Relaxed surfaces of AlFe2Mn2B4 (Immm)

Miller indices refer to the conventional cell with roughly a = 2.9 Å, b = 18.5 Å, c = 2.9 Å. A slab's termination, or an adsorbate's site, needn't be the most stable one. Unless it was free, the lattice is the bulk crystal's, which may come from another functional.

A (010) slab (4 Al, 16 B, 8 Fe and 8 Mn atoms, net moment 20.9 μB), relaxed in PBEsol:
36
Lattice="2.9131 0 0 0 5.706 0 0 0 32.7132" pbc="T T F"
Al 0 0 7.188
Fe 1.457 1.383 8.798
Fe 1.457 4.323 8.798
B 0 2.853 9.263
B 0 0 9.396
B 1.457 2.853 10.314
B 1.457 0 10.395
Mn 0 1.447 10.94
Mn 0 4.259 10.94
Mn 1.457 0 12.56
Mn 1.457 2.853 12.556
B 0 1.427 13.118
B 0 4.279 13.118
B 1.457 1.427 14.122
B 1.457 4.279 14.122
Fe 0 0 14.749
Fe 0 2.853 14.749
Al 1.457 1.427 16.357
Al 1.457 4.279 16.357
Fe 0 0 17.964
Fe 0 2.853 17.965
B 1.457 1.427 18.591
B 1.457 4.279 18.591
B 0 1.427 19.595
B 0 4.279 19.595
Mn 1.457 0 20.153
Mn 1.457 2.853 20.157
Mn 0 1.447 21.773
Mn 0 4.259 21.773
B 1.457 0 22.319
B 1.457 2.853 22.399
B 0 0 23.317
B 0 2.853 23.45
Fe 1.457 1.383 23.915
Fe 1.457 4.323 23.915
Al 0 0 25.525

A (010) slab (2 Al, 8 B, 4 Fe and 4 Mn atoms, net moment 11.1 μB), relaxed in PBEsol with the first 8 atoms held:
18
Lattice="2.853 0 0 0 2.9131 0 0 0 31.1048" pbc="T T F"
Mn 0 1.457 12.559
B 1.427 0 13.121
B 1.427 1.457 14.124
Fe 0 0 14.748
Al 1.427 1.457 16.357
Fe 0 0 17.965
B 1.427 1.457 18.589
B 1.427 0 19.593
Al 0 0 7.09
Fe 1.427 1.457 8.742
B 0 0 9.364
B 0 1.457 10.369
Mn 1.427 0 10.94
Mn 0 1.457 20.152
Mn 1.427 0 21.769
B 0 1.457 22.358
B 0 0 23.442
Fe 1.427 1.457 23.844

A (121) slab (6 Al, 24 B, 12 Fe and 12 Mn atoms, net moment 29.1 μB), relaxed in PBEsol:
54
Lattice="4.0775 0 0 -0.0425 9.4393 0 0 0 25.1953" pbc="T T F"
B 0.03 6.431 7.212
B 3.142 2.533 7.335
Mn 1.142 3.042 7.479
Fe 2.135 6.981 7.531
Al 0.106 8.556 7.567
B 1.138 5.209 7.69
Mn 3.185 4.638 7.83
B 0.116 1.286 7.919
Fe 2.175 0.722 8.097
B 2.119 5.924 9.135
B 1.118 2.045 9.294
Mn 3.187 2.617 9.445
Fe 0.096 6.538 9.352
Al 2.142 8.127 9.624
Mn 1.117 4.189 9.762
B 3.168 4.731 9.9
Fe 0.134 0.279 9.98
B 2.175 0.862 10.09
B 0.128 5.494 11.127
B 3.204 1.622 11.313
Fe 2.17 6.102 11.267
Mn 1.169 2.174 11.424
Al 0.132 7.683 11.601
Mn 3.207 3.745 11.776
B 1.173 4.293 11.885
Fe 2.167 9.256 11.957
B 0.175 0.421 12.081
B 2.204 5.057 13.114
Fe 0.169 5.661 13.238
B 1.206 1.185 13.31
Mn 3.249 1.733 13.419
Al 2.205 7.235 13.594
Mn 1.209 3.304 13.772
B 3.252 3.856 13.883
Fe 0.166 8.815 13.929
B 2.208 9.423 14.069
B 0.203 4.616 15.105
Fe 2.244 5.199 15.216
B 3.288 0.747 15.295
Mn 1.261 1.289 15.434
Al 0.194 6.791 15.572
Mn 3.269 2.861 15.75
Fe 2.24 8.379 15.843
B 1.261 3.433 15.901
B 0.218 8.994 16.06
Fe 0.204 4.756 17.098
B 2.262 4.192 17.276
Mn 3.272 0.84 17.365
B 1.241 0.269 17.505
Al 2.23 6.362 17.628
Mn 1.236 2.436 17.716
Fe 0.201 7.937 17.664
B 3.314 2.945 17.86
B 2.306 8.487 17.984

A (101) slab (6 Al, 24 B, 12 Fe and 12 Mn atoms, net moment 28.6 μB), relaxed in PBEsol with the first 18 atoms held:
54
Lattice="4.0775 0 0 -2.0387 9.2166 0 0 0 25.4906" pbc="T T F"
Al 0.085 0 11.217
Fe 2.124 1.608 11.217
B 0.085 2.233 11.217
B 2.124 6.984 11.217
Fe 0.085 7.608 11.217
B 1.126 3.236 12.236
Mn 3.164 3.797 12.236
Mn 1.126 5.419 12.236
B -0.913 5.981 12.236
Al 2.166 0 13.255
Fe 0.127 1.608 13.255
B 2.166 2.233 13.255
B 0.127 6.984 13.255
Fe 2.166 7.608 13.255
B 3.207 3.236 14.274
Mn 1.168 3.797 14.274
Mn -0.871 5.419 14.274
B 1.168 5.981 14.274
Al 0.065 0 7.048
B -0.002 2.156 7.208
B 2.037 7.06 7.208
Fe 2.1 1.542 7.393
Fe 0.061 7.675 7.393
B 1.103 3.269 7.916
B -0.936 5.948 7.916
Mn 3.149 3.767 8.172
Mn 1.11 5.449 8.172
Al 2.096 0 9.214
B 2.074 2.246 9.176
B 0.036 6.97 9.176
Fe 0.054 1.598 9.266
Fe 2.092 7.619 9.266
B 3.125 3.243 10.184
Mn 1.082 3.804 10.152
Mn -0.957 5.412 10.152
B 1.087 5.973 10.184
Al 0.149 0 15.321
Fe 2.196 1.624 15.279
B 0.157 2.223 15.295
B 2.196 6.993 15.295
Fe 0.157 7.592 15.279
B 1.218 3.211 16.318
Mn -0.843 3.81 16.287
Mn 1.196 5.406 16.287
B -0.821 6.005 16.318
Fe 0.153 1.673 17.214
Fe 2.192 7.544 17.214
Al 2.177 0 17.363
B 2.212 2.188 17.508
B 0.174 7.028 17.508
B 3.273 3.264 18.348
Mn 1.193 3.827 18.274
Mn -0.846 5.39 18.274
B 1.234 5.952 18.348

A (141) slab (6 Al, 24 B, 12 Fe and 12 Mn atoms, net moment 28.2 μB), relaxed in PBEsol with the first 20 atoms held:
54
Lattice="4.0775 0 0 1.9538 10.0779 0 0 0 25.0876" pbc="T T F"
B 3.079 5.057 10.491
Al 2.039 8.429 10.868
B 3.122 1.723 11.245
Mn 1.083 2.236 11.472
Fe 4.077 9.9 11.519
B 0.085 0.393 11.771
B 4.12 5.562 11.829
Mn 3.122 3.719 12.128
Fe 2.081 6.133 12.082
B 1.083 4.233 12.355
Al 4.12 7.604 12.732
B 1.126 0.898 13.109
Mn 3.164 1.412 13.336
Fe 2.081 9.075 13.383
B 4.12 9.646 13.635
B 2.124 4.738 13.693
Fe 4.162 5.309 13.946
Mn 1.126 2.895 13.992
B 3.164 3.408 14.219
Al 2.124 6.78 14.596
Al 2.016 9.97 7.273
B 3.058 3.383 7.546
B 4.113 2.037 7.832
Mn 1.043 3.859 7.791
Fe 2.088 1.505 7.963
B 3.995 7.209 8.122
Mn 3.084 5.352 8.438
B 5.124 5.946 8.41
Fe 2.035 7.751 8.543
Al 4.067 9.229 8.878
B 1.026 2.535 9.373
Mn 3.104 3.072 9.639
Fe 4.124 0.653 9.681
B 2.086 1.203 9.91
B 2.024 6.368 9.954
Mn 1.027 4.555 10.241
Fe 4.081 6.952 10.262
B 3.211 0.07 14.978
Mn 1.182 0.571 15.22
Fe 4.165 8.263 15.17
B 2.141 8.831 15.499
B 4.207 3.938 15.562
Mn 3.197 2.054 15.815
Fe 2.178 4.471 15.84
B 1.194 2.588 16.064
Al 4.186 5.964 16.566
Fe 2.138 7.5 16.882
Mn 5.156 9.842 17.022
B 3.123 9.265 17.05
B 4.239 7.99 17.3
B 2.196 3.064 17.532
Fe 4.198 3.521 17.486
Mn 1.162 1.263 17.649
B 3.219 1.71 17.915

A (071) slab (6 Al, 24 B, 12 Fe and 12 Mn atoms, net moment 27.2 μB), relaxed in PBEsol:
54
Lattice="2.9131 0 0 -1.4565 13.5888 0 0 0 24.8411" pbc="T T F"
B 0 5.147 7.305
B 1.457 12.93 7.305
Mn 0 1.489 7.516
Al 1.457 9.317 7.518
B 1.457 5.868 7.598
Mn 1.457 3.753 7.742
Fe 0 7.221 7.653
B 1.457 0.066 7.786
Fe 0 11.536 7.878
B 0 3.034 9.063
B 1.457 10.871 9.211
Fe 0 5.149 9.43
Mn 1.457 13.003 9.398
Mn 1.457 1.582 9.571
Al 1.457 7.26 9.55
B 1.457 3.724 9.803
Fe 0 9.425 9.762
B 0 11.578 9.956
B 0 0.92 10.962
Fe 0 3.057 11.219
B 1.457 8.797 11.18
Mn 1.457 10.914 11.346
Al 1.457 5.197 11.484
Mn 0 13.077 11.532
B 1.457 1.6 11.7
Fe 0 7.328 11.718
B 0 9.483 11.913
B 1.457 12.415 12.928
Fe 0 0.981 13.123
B 1.457 6.709 13.141
Mn 1.457 8.821 13.309
Al 1.457 3.112 13.357
Mn 0 10.984 13.495
Fe 0 5.253 13.622
B 0 13.101 13.661
B 0 7.389 13.879
B 1.457 10.32 14.885
B 1.457 4.585 15.038
Fe 1.457 12.473 15.079
Al 1.457 1.05 15.291
Mn 1.457 6.728 15.27
Fe 0 3.161 15.411
Mn 0 8.895 15.443
B 0 11.028 15.63
B 0 5.275 15.778
Fe 1.457 10.362 16.963
Mn 1.457 4.556 17.099
B 1.457 8.244 17.056
Fe 0 1.088 17.188
B 1.457 2.441 17.243
Mn 0 6.82 17.326
Al 0 12.581 17.323
B 0 3.162 17.536
B 0 8.968 17.536

A (101) slab (12 Al, 48 B, 24 Fe and 24 Mn atoms, net moment 57.3 μB), relaxed in PBEsol:
108
Lattice="4.0775 0 0 0 18.4332 0 0 0 26.5097" pbc="T T F"
B 3.05 3.262 7.175
Mn 1.056 3.827 7.242
Mn 3.095 5.389 7.242
B 1.011 5.954 7.175
B 0.036 2.195 8.018
B 2.075 7.022 8.018
Al 0.069 0.004 8.107
Al 2.108 9.212 8.107
B 2.044 11.364 8.199
B 0.006 16.286 8.199
Fe 2.098 1.669 8.308
Fe 0.059 7.547 8.308
Fe 0.062 10.757 8.392
Fe 2.101 16.892 8.392
B 3.146 12.484 8.905
B 1.107 15.166 8.905
B 1.031 3.214 9.201
Mn 3.09 3.812 9.233
Mn 1.051 5.405 9.233
B 3.07 6.002 9.201
Mn 1.115 12.978 9.161
Mn 3.154 14.672 9.161
Al 2.1 0.013 10.212
Fe 0.052 1.635 10.241
B 2.093 2.231 10.225
B 0.054 6.985 10.225
Fe 2.091 7.582 10.241
Al 0.061 9.204 10.212
B 0.036 11.456 10.175
B 2.075 16.194 10.175
Fe 2.093 10.806 10.266
Fe 0.055 16.844 10.266
Mn 3.121 13.021 11.134
Mn 1.083 14.629 11.134
Mn 1.079 3.8 11.246
Mn 3.118 5.417 11.246
B 1.088 12.459 11.173
B 3.127 15.19 11.173
B 3.118 3.242 11.254
B 1.079 5.974 11.254
Al 0.088 0.003 12.237
Al 2.127 9.213 12.237
Fe 0.086 10.835 12.225
B 2.124 11.458 12.214
B 0.085 16.192 12.214
Fe 2.124 16.814 12.225
Fe 2.125 1.618 12.266
B 0.089 2.234 12.261
B 2.128 6.982 12.261
Fe 0.086 7.598 12.266
B 3.17 12.463 13.211
Mn 1.129 13.024 13.22
Mn 3.168 14.626 13.22
B 1.131 15.187 13.211
B 1.12 3.246 13.299
Mn 3.16 3.807 13.29
Mn 1.122 5.41 13.29
B 3.159 5.97 13.299
Fe 2.165 10.835 14.244
B 0.124 11.451 14.249
B 2.162 16.199 14.249
Fe 0.126 16.815 14.244
Fe 0.127 1.619 14.285
B 2.166 2.241 14.296
B 0.127 6.976 14.296
Fe 2.166 7.598 14.285
Al 0.125 9.22 14.273
Al 2.163 18.43 14.273
B 3.202 3.243 15.337
B 1.163 5.974 15.337
B 1.172 12.459 15.255
Mn 3.211 13.017 15.264
Mn 1.172 14.633 15.264
B 3.211 15.191 15.255
Mn 1.168 3.804 15.376
Mn 3.207 5.412 15.376
Fe 2.197 1.589 16.244
Fe 0.158 7.628 16.244
B 0.176 2.239 16.335
B 2.215 6.977 16.335
Al 2.19 9.23 16.298
Fe 0.16 10.852 16.269
B 2.197 11.448 16.285
B 0.159 16.202 16.285
Fe 2.199 16.798 16.269
Al 0.151 18.42 16.298
Mn 3.175 3.761 17.349
Mn 1.136 5.455 17.349
B 3.259 12.431 17.309
Mn 1.2 13.029 17.277
Mn 3.239 14.621 17.277
B 1.22 15.219 17.309
B 1.144 3.267 17.605
B 3.183 5.95 17.605
Fe 0.15 1.541 18.118
Fe 2.189 7.676 18.118
Fe 2.192 10.886 18.202
Fe 0.153 16.764 18.202
B 2.245 2.147 18.311
B 0.207 7.07 18.311
Al 0.143 9.221 18.402
Al 2.182 18.429 18.402
B 0.176 11.411 18.492
B 2.215 16.239 18.492
B 1.24 12.479 19.334
Mn 3.234 13.044 19.268
Mn 1.195 14.606 19.268
B 3.279 15.171 19.334

A (141) slab (12 Al, 48 B, 24 Fe and 24 Mn atoms, net moment 56.1 μB), relaxed in PBEsol:
108
Lattice="4.0775 0 0 -0.1699 20.1558 0 0 0 25.4645" pbc="T T F"
Al -0.106 20.038 7.282
B 3.06 3.368 7.546
B 0.939 13.517 7.554
B 0.037 2.024 7.836
Mn 1.046 3.841 7.783
Mn 2.996 13.964 7.824
B 1.965 12.162 7.928
Fe 2.089 1.491 7.969
Fe -0.038 11.704 7.972
B 1.868 17.302 8.141
B 4.005 7.201 8.151
Mn 3.089 5.337 8.43
B 1.043 5.922 8.397
B 2.999 16.045 8.431
Mn 0.956 15.459 8.454
Fe 2.027 7.687 8.563
Fe -0.088 17.849 8.572
Al -0.02 9.238 8.879
Al 1.945 19.311 8.897
B 1.026 2.523 9.374
B 2.967 12.629 9.401
Mn 3.107 3.056 9.641
Fe 1.985 10.739 9.606
Fe 0.044 0.638 9.69
Mn 0.963 13.163 9.655
B 2.085 1.196 9.92
B -0.046 11.271 9.89
B 2.024 6.363 9.951
B -0.101 16.458 9.976
Mn 1.025 4.542 10.227
Fe -0.001 6.935 10.28
Mn 2.98 14.648 10.253
Fe 1.959 17.039 10.282
B 3.076 5.047 10.475
B 0.953 15.144 10.499
Al 2.047 8.435 10.84
Al -0.076 18.502 10.9
B 0.998 11.786 11.232
B 3.115 1.708 11.262
Mn 1.079 2.233 11.472
Fe 0.007 9.898 11.514
Mn 3.04 12.31 11.467
Fe 1.956 19.975 11.547
B 2.05 10.467 11.742
B 0.093 0.385 11.781
B 0.042 5.556 11.818
B 1.997 15.644 11.843
Mn 3.12 3.71 12.121
Fe 2.082 6.122 12.072
Mn 1.004 13.793 12.147
Fe -0.039 16.204 12.104
B 1.085 4.229 12.33
B 3.043 14.313 12.352
Al 0.042 7.604 12.714
Al 1.997 17.683 12.751
B 1.124 0.902 13.135
B 3.073 10.974 13.112
Mn 3.166 1.421 13.344
Mn 1.035 11.494 13.318
Fe 2.077 9.082 13.361
Fe -0.043 19.165 13.393
B 0.041 9.643 13.621
B 1.997 19.731 13.646
B 2.116 4.746 13.684
B -0.011 14.82 13.723
Fe 0.083 5.312 13.917
Mn 1.13 2.898 13.993
Mn 3.076 12.977 13.998
Fe 2.031 15.389 13.95
B 3.172 3.423 14.202
B 1.041 13.501 14.233
Al 2.114 6.784 14.564
Al -0.008 16.852 14.624
B 3.21 0.084 14.989
B 1.086 10.142 14.966
Mn 1.184 0.589 15.238
Fe 0.08 8.247 15.182
Mn 3.136 10.639 15.211
Fe 2.04 18.352 15.185
B 0.123 3.935 15.544
B 2.14 8.829 15.489
B 0.014 18.923 15.513
B 2.085 14.016 15.575
Mn 3.179 2.075 15.823
Fe 2.164 4.493 15.775
Mn 1.075 12.124 15.809
Fe 0.054 14.547 15.858
B 1.182 2.607 16.09
B 3.15 12.658 16.064
Al 0.094 5.976 16.567
Al 2.058 16.049 16.585
Fe 2.126 7.437 16.893
Fe 0.012 17.6 16.901
B 3.118 9.242 17.034
Mn 1.083 9.828 17.01
Mn 3.027 19.95 17.035
B 0.996 19.365 17.068
B 0.17 7.985 17.324
B 2.111 18.085 17.313
Fe 0.12 3.639 17.495
B 0.074 13.125 17.537
Fe 2.076 13.583 17.492
B 2.172 3.107 17.629
Mn 3.12 11.323 17.641
Mn 1.163 1.29 17.682
B 3.226 1.763 17.919
B 1.099 11.77 17.91
Al 2.144 5.249 18.183
